Relaxed structures: Fm-3m BaF2(110) on I-42d AgAlS2(101)

4 cells of BaF2(110) on 3 of AgAlS2(101), with [1-11] along [1-3-1]; the film is strained by −1.7% and −4.5% in the plane and +3.0% along its normal. The learned potential PET-MAD placed the film on the substrate, for up to three pairs of terminations. DFT then relaxed up to 6 Å on each side of the interface, with the rest of the substrate held and the rest of the film rigid, and the same atoms of each slab alone.

The interface (24 Ag, 24 Al, 36 Ba, 72 F and 48 S atoms), relaxed in r2SCAN+rVV10:
204
Lattice="8.5612 5.8781 0 -8.5612 5.8781 0 0 0 53.76" pbc="T T F"
S -3.704 2.576 7.369
S 2.004 2.576 7.369
S -0.85 8.454 7.369
Ag 0.199 1.154 7.847
Ag -2.655 7.032 7.847
Ag 3.053 7.032 7.847
Ag -5.409 3.887 8.628
Ag 0.299 3.887 8.628
Ag -2.555 9.765 8.628
S -4.406 6.165 9.175
S 1.302 6.165 9.175
S 7.01 6.165 9.175
Al -2.93 2.108 9.388
Al 2.778 2.108 9.388
Al -0.076 7.986 9.388
S -1.7 3.885 10.114
S 4.008 3.885 10.114
S 1.154 9.763 10.114
Al -2.849 5.718 10.765
Al 2.859 5.718 10.765
Al 0.005 11.596 10.765
S 1.434 1.535 11.152
S -1.419 7.413 11.152
S 4.288 7.413 11.152
Ag -0.021 3.453 11.989
Ag -2.875 9.331 11.989
Ag 2.833 9.331 11.989
S -4.029 5.259 12.624
S 1.679 5.259 12.624
S 7.386 5.259 12.624
Ag -5.707 7.075 13.248
Ag 0 7.075 13.248
Ag 5.707 7.075 13.248
S -1.427 3.135 14.091
S 4.281 3.135 14.091
S 1.427 9.013 14.091
Al -2.854 4.829 14.495
Al 2.854 4.829 14.495
Al 0 10.707 14.495
S -7.386 6.645 15.119
S -1.679 6.645 15.119
S 4.029 6.645 15.119
Al 0 2.583 15.742
Al -2.854 8.461 15.742
Al 2.854 8.461 15.742
S -4.281 4.276 16.146
S 1.427 4.276 16.146
S -1.427 10.154 16.146
Ag -5.707 6.214 16.99
Ag 0 6.214 16.99
Ag 5.708 6.214 16.99
S -1.175 2.152 17.613
S -4.029 8.03 17.613
S 1.679 8.03 17.613
Ag -2.854 3.968 18.237
Ag 2.854 3.968 18.237
Ag 0 9.846 18.237
S -7.134 5.906 19.081
S -1.427 5.906 19.081
S 4.281 5.906 19.081
Al 0 1.722 19.485
Al -2.854 7.6 19.485
Al 2.854 7.6 19.485
S -4.532 3.538 20.108
S 1.175 3.538 20.108
S -1.679 9.416 20.108
Al -5.707 5.353 20.732
Al 0 5.353 20.732
Al 5.707 5.353 20.732
S -1.432 1.171 21.129
S 1.438 7.034 21.146
S -4.282 7.054 21.155
Ag -2.79 3.161 21.932
Ag 0.037 9 21.957
Ag 2.817 3.092 22.066
S -6.85 4.929 22.613
S 4.518 4.932 22.599
S -1.177 4.967 22.621
Ag -0.12 0.671 23.226
Ag -2.933 6.724 23.318
Ag 2.734 6.657 23.328
S 4.274 8.611 23.936
S 1.28 2.689 24.048
S -1.445 8.683 24.009
Al -5.68 4.422 24.473
Al -0.088 4.477 24.546
Al 5.715 4.528 24.479
Al 3.233 2.372 24.989
S 1.129 6.239 25.225
S 6.92 6.261 25.191
S -4.509 6.225 25.294
Al -2.894 2.23 25.603
Al 0.047 8.201 25.619
S 4.238 3.962 26.073
S 1.573 9.713 26.146
S -1.478 3.848 26.158
F 4.842 7.63 27.042
F -0.78 7.968 27.096
Ba 2.515 6.216 28.224
Ba -2.126 6.087 28.399
F 0.392 1.791 28.521
Ba -6.162 6.075 28.512
Ba 6.918 6.141 28.476
F -4.111 4.507 28.569
F -4.13 7.615 28.614
F 0.283 10.516 28.761
F 0.284 5.454 28.924
F 4.626 5.394 29.094
F 2.428 7.607 30.412
F -1.885 1.749 30.598
Ba 0.283 3.334 30.592
F 2.425 4.757 30.642
F -1.836 7.583 30.607
F 2.394 1.744 30.714
Ba 4.562 3.278 30.659
F -1.955 4.733 30.694
Ba -4.018 3.225 30.755
F -6.143 4.711 30.778
F 6.782 4.714 30.761
Ba 0.278 9.063 30.782
F 0.254 1.849 32.893
F -4.014 4.675 32.93
F 0.273 4.689 32.921
F 4.566 4.691 32.947
Ba 2.424 6.143 32.886
Ba -6.155 6.227 32.928
Ba -1.872 6.182 32.912
Ba 6.71 6.197 32.913
F -3.987 7.702 32.921
F 4.535 7.668 32.943
F 0.285 10.548 32.941
F 0.301 7.647 32.971
F -1.863 1.752 35.17
F 2.417 1.752 35.17
Ba -4.004 3.252 35.17
Ba 0.277 3.252 35.17
Ba 4.557 3.252 35.17
F -6.144 4.752 35.17
F -1.863 4.752 35.17
F 2.418 4.752 35.17
F 6.698 4.752 35.17
F -1.863 7.63 35.17
F 2.417 7.63 35.17
Ba 0.277 9.13 35.17
F 0.277 1.813 37.412
F -4.004 4.691 37.412
F 0.277 4.691 37.412
F 4.558 4.691 37.412
Ba -6.144 6.191 37.412
Ba -1.863 6.191 37.412
Ba 2.417 6.191 37.412
Ba 6.698 6.191 37.412
F -4.003 7.691 37.412
F 0.277 7.691 37.412
F 4.558 7.691 37.412
F 0.277 10.569 37.412
F -1.863 1.752 39.654
F 2.417 1.752 39.654
Ba -4.004 3.252 39.654
Ba 0.277 3.252 39.654
Ba 4.557 3.252 39.654
F -6.144 4.752 39.654
F -1.863 4.752 39.654
F 2.418 4.752 39.654
F 6.698 4.752 39.654
F -1.863 7.63 39.654
F 2.417 7.63 39.654
Ba 0.277 9.13 39.654
F 0.276 1.82 41.913
F -4.003 4.683 41.913
F 0.277 4.683 41.913
F 4.558 4.683 41.913
Ba -6.146 6.191 41.89
Ba -1.865 6.191 41.89
Ba 2.415 6.191 41.89
Ba 6.696 6.191 41.89
F -4.005 7.698 41.913
F 0.276 7.698 41.913
F 4.556 7.698 41.913
F 0.278 10.562 41.913
F -1.865 1.738 44.147
F 2.416 1.738 44.147
F -6.146 4.766 44.148
F -1.866 4.766 44.148
F 2.415 4.766 44.148
F 6.695 4.766 44.148
F -1.865 7.616 44.147
F 2.416 7.616 44.147
Ba -4.007 3.252 44.202
Ba 0.273 3.252 44.202
Ba 4.554 3.252 44.202
Ba 0.273 9.13 44.202
F 0.276 1.73 46.348
Ba -6.146 6.189 46.285
Ba -1.865 6.189 46.285
Ba 2.415 6.189 46.285
Ba 6.696 6.189 46.285
F -4.005 7.608 46.348
F 0.276 7.608 46.348
F 4.556 7.608 46.348
F -4.004 4.766 46.359
F 0.277 4.766 46.359
F 4.557 4.766 46.359
F 0.277 10.644 46.359

The strained slab of Fm-3m BaF2(110) alone (36 Ba and 72 F atoms), relaxed in r2SCAN+rVV10:
108
Lattice="8.5612 5.8781 0 -8.5612 5.8781 0 0 0 32" pbc="T T F"
F 0.286 1.731 7.063
F -3.995 4.767 7.052
F 0.285 4.767 7.054
F 4.572 4.763 7.056
Ba -6.135 6.192 7.128
Ba -1.855 6.192 7.125
Ba 2.427 6.187 7.124
Ba 6.707 6.189 7.126
F -3.996 7.609 7.063
F 0.287 7.607 7.06
F 4.567 7.606 7.064
F 0.289 10.644 7.051
Ba -3.997 3.252 9.209
Ba 0.283 3.254 9.211
Ba 4.566 3.253 9.213
Ba 0.285 9.131 9.209
F -1.854 1.739 9.265
F 2.427 1.74 9.267
F -6.136 4.767 9.266
F -1.857 4.768 9.265
F 2.425 4.767 9.264
F 6.708 4.767 9.266
F -1.853 7.617 9.266
F 2.427 7.616 9.263
F 0.287 1.821 11.503
F -3.993 4.685 11.502
F 0.289 4.685 11.502
F 4.569 4.685 11.502
Ba -6.135 6.192 11.524
Ba -1.855 6.192 11.524
Ba 2.426 6.193 11.523
Ba 6.707 6.192 11.524
F -3.994 7.698 11.504
F 0.287 7.698 11.503
F 4.567 7.698 11.502
F 0.288 10.563 11.502
F -1.853 1.752 13.76
F 2.428 1.752 13.76
Ba -3.993 3.253 13.76
Ba 0.287 3.253 13.76
Ba 4.568 3.253 13.76
F -6.133 4.753 13.76
F -1.853 4.753 13.76
F 2.428 4.753 13.76
F 6.709 4.753 13.76
F -1.853 7.631 13.76
F 2.428 7.63 13.76
Ba 0.288 9.131 13.76
F 0.288 1.814 16.002
F -3.993 4.691 16.002
F 0.288 4.691 16.002
F 4.568 4.691 16.002
Ba -6.133 6.192 16.002
Ba -1.853 6.192 16.002
Ba 2.428 6.192 16.002
Ba 6.708 6.192 16.002
F -3.993 7.692 16.002
F 0.288 7.692 16.002
F 4.569 7.692 16.002
F 0.288 10.569 16.002
F -1.853 1.752 18.244
F 2.428 1.752 18.244
Ba -3.993 3.253 18.243
Ba 0.287 3.253 18.243
Ba 4.568 3.253 18.243
F -6.133 4.753 18.244
F -1.853 4.753 18.244
F 2.428 4.753 18.244
F 6.709 4.753 18.244
F -1.853 7.631 18.244
F 2.428 7.63 18.244
Ba 0.288 9.131 18.243
F 0.287 1.821 20.502
F -3.992 4.684 20.503
F 0.288 4.684 20.503
F 4.569 4.684 20.503
Ba -6.135 6.192 20.48
Ba -1.855 6.192 20.48
Ba 2.426 6.192 20.48
Ba 6.707 6.192 20.48
F -3.994 7.699 20.502
F 0.287 7.699 20.502
F 4.567 7.699 20.502
F 0.288 10.562 20.503
F -1.854 1.739 22.737
F 2.427 1.739 22.737
F -6.136 4.767 22.738
F -1.855 4.767 22.738
F 2.425 4.767 22.738
F 6.706 4.767 22.738
F -1.854 7.617 22.737
F 2.427 7.617 22.737
Ba -3.997 3.253 22.791
Ba 0.284 3.253 22.791
Ba 4.565 3.253 22.791
Ba 0.284 9.131 22.791
F 0.286 1.731 24.938
F -3.993 4.767 24.949
F 0.287 4.767 24.949
F 4.568 4.767 24.949
Ba -6.135 6.19 24.875
Ba -1.855 6.19 24.875
Ba 2.426 6.19 24.875
Ba 6.707 6.19 24.875
F -3.994 7.609 24.938
F 0.287 7.609 24.938
F 4.567 7.609 24.938
F 0.287 10.645 24.949

The interface (24 Ag, 24 Al, 36 Ba, 72 F and 48 S atoms), relaxed in r2SCAN+rVV10:
204
Lattice="8.5612 5.8781 0 -8.5612 5.8781 0 0 0 51.84" pbc="T T F"
S -4.347 6.231 6.525
S 1.361 6.231 6.525
S 7.068 6.231 6.525
S -1.622 3.973 7.326
S 4.085 3.973 7.326
S 1.232 9.851 7.326
Al -2.491 1.971 7.54
Al -5.345 7.849 7.54
Al 0.363 7.849 7.54
Al -2.877 5.673 8.076
Al 2.831 5.673 8.076
Al -0.023 11.551 8.076
S 1.316 1.601 8.597
S -1.538 7.479 8.597
S 4.169 7.479 8.597
Ag -0.135 3.585 9.336
Ag -2.989 9.463 9.336
Ag 2.718 9.463 9.336
S -4.016 5.254 10.004
S 1.691 5.254 10.004
S 7.399 5.254 10.004
Ag -5.702 7.072 10.585
Ag 0.005 7.072 10.585
Ag 5.713 7.072 10.585
S -1.427 3.135 11.474
S 4.281 3.135 11.474
S 1.427 9.013 11.474
Al -2.854 4.829 11.878
Al 2.854 4.829 11.878
Al 0 10.707 11.878
S -7.386 6.645 12.501
S -1.679 6.645 12.501
S 4.029 6.645 12.501
Al 0 2.583 13.125
Al -2.854 8.461 13.125
Al 2.854 8.461 13.125
S -4.281 4.276 13.529
S 1.427 4.276 13.529
S -1.427 10.154 13.529
Ag -5.707 6.214 14.373
Ag 0 6.214 14.373
Ag 5.708 6.214 14.373
S -1.175 2.152 14.996
S -4.029 8.03 14.996
S 1.679 8.03 14.996
Ag -2.854 3.968 15.62
Ag 2.854 3.968 15.62
Ag 0 9.846 15.62
S -7.134 5.906 16.464
S -1.427 5.906 16.464
S 4.281 5.906 16.464
Al 0 1.722 16.867
Al -2.854 7.6 16.867
Al 2.854 7.6 16.867
S -4.532 3.538 17.491
S 1.175 3.538 17.491
S -1.679 9.416 17.491
Al -5.707 5.353 18.115
Al 0 5.353 18.115
Al 5.707 5.353 18.115
S -1.427 1.169 18.519
S -4.281 7.047 18.519
S 1.427 7.047 18.519
Ag -2.854 3.107 19.362
Ag 2.854 3.107 19.362
Ag 0 8.985 19.362
S -6.883 4.923 19.986
S -1.175 4.923 19.986
S 4.532 4.923 19.986
Ag 0.1 0.924 20.546
Ag -2.868 6.725 20.648
Ag 2.768 6.679 20.694
S 1.426 2.89 21.423
S -1.392 8.667 21.44
S 4.258 8.652 21.446
Al 5.727 4.456 21.842
Al -5.761 4.432 21.886
Al 0 4.55 21.885
S 6.93 6.304 22.333
S -4.679 6.332 22.407
S 1.101 6.374 22.64
Al -2.794 2.236 23.059
Al 2.789 2.339 23.13
Al -0.211 8.145 23.307
S -1.449 3.997 23.507
S 4.313 3.971 23.515
S 1.386 9.812 23.63
Ag 0.358 0.397 23.811
Ag -2.653 6.248 23.77
Ag 3.267 6.269 23.85
S 1.862 1.954 25.083
S 5.091 7.534 25.07
Ag 3.123 8.92 25.062
S -1.332 7.792 25.152
Ag -0.652 2.466 25.41
Ag -3.88 8.114 25.565
F -4.823 3.827 27.248
F -0.502 0.946 27.304
F 3.925 3.703 27.287
F -0.456 3.729 27.352
Ba 1.726 5.193 27.38
Ba -2.533 5.254 27.41
Ba 6.003 5.256 27.371
Ba -6.875 5.387 27.406
F -4.605 6.737 27.42
F -0.368 9.816 27.535
F 3.794 6.576 27.599
F -0.373 6.477 27.779
Ba -0.443 2.341 29.608
F 1.719 3.842 29.559
F -2.579 3.854 29.567
F -6.854 6.74 29.587
F -2.59 6.702 29.604
F 1.743 6.695 29.627
F 6.019 6.7 29.573
Ba -4.685 8.228 29.609
Ba -0.4 8.234 29.6
Ba 3.841 8.213 29.564
F -2.58 9.74 29.591
F 1.757 9.78 29.589
F -0.419 0.915 31.844
F -4.697 3.784 31.843
F -0.424 3.782 31.832
F 3.856 3.787 31.845
Ba 1.718 5.295 31.849
F -4.705 6.795 31.846
F 3.866 6.799 31.838
Ba -6.837 5.284 31.86
Ba -2.563 5.29 31.854
Ba 5.997 5.29 31.85
F -0.425 6.79 31.864
F -0.419 9.675 31.862
Ba -0.421 2.351 34.095
F -2.561 3.851 34.095
F 1.719 3.851 34.095
F -6.842 6.728 34.096
F -2.561 6.728 34.096
F 1.719 6.728 34.096
F 6 6.728 34.096
Ba -4.702 8.229 34.095
Ba -0.421 8.229 34.095
Ba 3.859 8.229 34.095
F -2.561 9.729 34.095
F 1.719 9.729 34.095
F -0.421 0.912 36.337
F -4.702 3.789 36.337
F -0.421 3.789 36.337
F 3.86 3.789 36.337
Ba -6.842 5.29 36.337
Ba -2.562 5.29 36.337
Ba 1.719 5.29 36.337
Ba 6 5.29 36.337
F -4.702 6.79 36.337
F -0.421 6.79 36.337
F 3.86 6.79 36.337
F -0.421 9.667 36.337
Ba -0.421 2.351 38.579
F -2.561 3.851 38.579
F 1.719 3.851 38.579
F -6.842 6.728 38.579
F -2.561 6.728 38.579
F 1.719 6.728 38.579
F 6 6.728 38.579
Ba -4.702 8.229 38.579
Ba -0.421 8.229 38.579
Ba 3.859 8.229 38.579
F -2.561 9.729 38.579
F 1.719 9.729 38.579
F -0.422 0.919 40.838
F -4.701 3.782 40.839
F -0.421 3.782 40.839
F 3.86 3.782 40.839
Ba -6.844 5.29 40.815
Ba -2.563 5.29 40.815
Ba 1.717 5.29 40.815
Ba 5.998 5.29 40.815
F -4.703 6.797 40.838
F -0.422 6.797 40.838
F 3.859 6.797 40.838
F -0.421 9.66 40.839
Ba -0.425 2.351 43.127
F -2.564 3.865 43.073
F 1.717 3.865 43.073
F -6.843 6.715 43.073
F -2.563 6.715 43.073
F 1.718 6.715 43.073
F 5.999 6.715 43.073
Ba -4.705 8.229 43.127
Ba -0.425 8.229 43.127
Ba 3.856 8.229 43.127
F -2.564 9.743 43.073
F 1.717 9.743 43.073
Ba -6.844 5.288 45.21
Ba -2.564 5.288 45.21
Ba 1.717 5.288 45.21
Ba 5.998 5.288 45.21
F -0.422 0.829 45.273
F -4.702 3.865 45.285
F -0.421 3.865 45.285
F 3.859 3.865 45.285
F -4.703 6.707 45.273
F -0.422 6.707 45.273
F 3.858 6.707 45.273
F -0.421 9.743 45.285
